Relaxed structures: P-3m1 SrZn2As2(10-11) on Fm-3m NaBr(100)

2 cells of SrZn2As2(10-11) on 4 of NaBr(100), with [1-210] along [011]; the film is strained by +2.7% and −0.9% in the plane and −0.3% along its normal. The learned potential PET-MAD placed the film on the substrate, for up to three pairs of terminations. DFT then relaxed up to 6 Å on each side of the interface, with the rest of the substrate held and the rest of the film rigid, and the same atoms of each slab alone.

The interface (28 As, 28 Br, 28 Na, 14 Sr and 28 Zn atoms), relaxed in r2SCAN+rVV10:
126
Lattice="4.165 0 0 0 16.6598 0 0 0 53.76" pbc="T T F"
Br 2.084 2.077 6.539
Br 2.084 6.242 6.539
Br 2.084 10.407 6.539
Br 2.084 14.572 6.539
Na 0.003 4.162 6.669
Na 0.003 8.327 6.669
Na 0.003 12.492 6.669
Na 0.003 16.657 6.669
Na 2.091 2.085 9.53
Na 2.091 6.25 9.53
Na 2.091 10.415 9.53
Na 2.091 14.58 9.53
Br 0 4.162 9.567
Br 0 8.327 9.567
Br 0 12.492 9.567
Br 0 16.657 9.567
Na 0 0 12.5
Br 2.083 2.083 12.5
Na 0 4.165 12.5
Br 2.083 6.247 12.5
Na 0 8.33 12.5
Br 2.083 10.412 12.5
Na 0 12.495 12.5
Br 2.083 14.577 12.5
Br 0 0 15.445
Na 2.083 2.083 15.445
Br 0 4.165 15.445
Na 2.083 6.247 15.445
Br 0 8.33 15.445
Na 2.083 10.412 15.445
Br 0 12.495 15.445
Na 2.083 14.577 15.445
Na 0 0 18.39
Br 2.083 2.083 18.39
Na 0 4.165 18.39
Br 2.083 6.247 18.39
Na 0 8.33 18.39
Br 2.083 10.412 18.39
Na 0 12.495 18.39
Br 2.083 14.577 18.39
Br 4.101 0.013 21.33
Na 2.032 2.093 21.335
Na 2.099 6.23 21.289
Br 0.045 8.343 21.331
Na 2.114 10.422 21.334
Na 2.046 14.56 21.289
Br 4.145 4.145 21.377
Br 0.002 12.475 21.376
Br 2.191 6.251 24.172
Na 0.206 8.27 24.242
Br 1.945 14.579 24.172
Na 3.929 16.599 24.242
Br 1.809 2.056 24.357
Br 2.325 10.386 24.355
Na 0.047 12.56 24.45
Na 4.089 4.232 24.453
Zn 2.973 6.625 27.061
Zn 1.15 14.955 27.063
As 0.888 7.884 27.327
As 3.235 16.214 27.327
Sr 1.148 1.874 27.428
Sr 2.974 10.204 27.428
As 3.187 4.244 27.601
As 0.934 12.574 27.601
Zn 1.046 5.368 28.518
Zn 3.075 13.697 28.518
Zn 3.187 0.042 29.796
Zn 0.932 8.372 29.795
As 1.086 1.269 30.525
As 3.034 9.598 30.525
Sr 3.142 3.633 30.72
Sr 0.977 11.962 30.72
As 1.037 6.017 30.934
As 3.077 14.347 30.934
Zn 3.097 7.262 31.666
Zn 1.014 15.592 31.666
Zn 1.02 1.702 33.009
Zn 3.103 10.032 33.009
As 3.104 2.943 33.763
As 1.022 11.273 33.763
Sr 1.019 5.318 33.958
Sr 3.102 13.648 33.958
As 3.099 7.698 34.156
As 1.016 16.028 34.156
Zn 3.097 0.609 34.91
Zn 1.014 8.939 34.91
Zn 3.103 3.38 36.252
Zn 1.02 11.71 36.252
As 1.022 4.621 37.006
As 3.104 12.951 37.006
Sr 3.102 6.996 37.201
Sr 1.019 15.325 37.201
As 3.099 1.046 37.4
As 1.016 9.375 37.4
Zn 1.014 2.287 38.153
Zn 3.097 10.617 38.153
Zn 1.02 5.058 39.495
Zn 3.103 13.388 39.495
As 3.104 6.298 40.25
As 1.022 14.628 40.25
Sr 3.102 0.343 40.444
Sr 1.019 8.673 40.444
As 1.016 2.723 40.643
As 3.099 11.053 40.643
Zn 3.097 3.965 41.396
Zn 1.014 12.295 41.396
Zn 3.103 6.735 42.739
Zn 1.02 15.065 42.739
As 1.018 7.992 43.45
As 3.101 16.322 43.45
Sr 1.014 2.039 43.671
Sr 3.097 10.368 43.671
As 3.098 4.406 43.894
As 1.015 12.736 43.894
Zn 1.016 5.665 44.625
Zn 3.099 13.995 44.625
Zn 3.099 0.325 45.848
Zn 1.016 8.655 45.848
As 1.016 1.428 46.796
As 3.098 9.758 46.796
Sr 3.096 3.78 46.954
Sr 1.014 12.11 46.954
As 1.016 6.105 47.129
As 3.098 14.435 47.129
Zn 3.099 7.37 47.249
Zn 1.016 15.7 47.249

The strained slab of P-3m1 SrZn2As2(10-11) alone (28 As, 14 Sr and 28 Zn atoms), relaxed in r2SCAN+rVV10:
70
Lattice="4.165 0 0 0 16.6598 0 0 0 33.6" pbc="T T F"
Zn 3.095 6.636 6.788
Zn 1.013 14.966 6.788
As 1.013 7.894 6.863
As 3.096 16.224 6.863
Sr 1.013 1.872 7.061
Sr 3.096 10.202 7.061
As 3.096 4.238 7.207
As 1.013 12.568 7.207
Zn 1.013 5.315 8.14
Zn 3.095 13.645 8.14
Zn 3.097 0.019 9.36
Zn 1.015 8.349 9.36
As 1.015 1.251 10.117
As 3.098 9.581 10.117
Sr 3.097 3.617 10.332
Sr 1.014 11.947 10.332
As 1.014 6.011 10.541
As 3.096 14.341 10.541
Zn 3.096 7.251 11.268
Zn 1.013 15.581 11.268
Zn 1.02 1.691 12.61
Zn 3.102 10.021 12.61
As 3.103 2.932 13.364
As 1.021 11.262 13.364
Sr 1.018 5.307 13.559
Sr 3.101 13.637 13.559
As 3.098 7.687 13.757
As 1.016 16.017 13.757
Zn 3.096 0.598 14.511
Zn 1.013 8.928 14.511
Zn 3.102 3.369 15.853
Zn 1.02 11.699 15.853
As 1.021 4.61 16.608
As 3.103 12.94 16.608
Sr 3.101 6.984 16.802
Sr 1.018 15.314 16.802
As 3.098 1.034 17.001
As 1.016 9.364 17.001
Zn 1.013 2.276 17.754
Zn 3.096 10.606 17.754
Zn 1.02 5.047 19.097
Zn 3.102 13.377 19.097
As 3.103 6.287 19.851
As 1.021 14.617 19.851
Sr 3.101 0.332 20.046
Sr 1.018 8.662 20.046
As 1.016 2.712 20.244
As 3.098 11.042 20.244
Zn 3.096 3.954 20.998
Zn 1.013 12.284 20.998
Zn 3.102 6.724 22.34
Zn 1.02 15.054 22.34
As 1.018 7.981 23.051
As 3.1 16.311 23.051
Sr 1.013 2.027 23.272
Sr 3.096 10.357 23.272
As 3.097 4.395 23.496
As 1.014 12.725 23.496
Zn 1.016 5.654 24.227
Zn 3.098 13.984 24.227
Zn 3.098 0.314 25.449
Zn 1.016 8.643 25.449
As 1.015 1.417 26.397
As 3.097 9.747 26.397
Sr 3.095 3.769 26.555
Sr 1.013 12.099 26.555
As 1.015 6.094 26.731
As 3.097 14.424 26.731
Zn 3.098 7.359 26.851
Zn 1.015 15.689 26.851
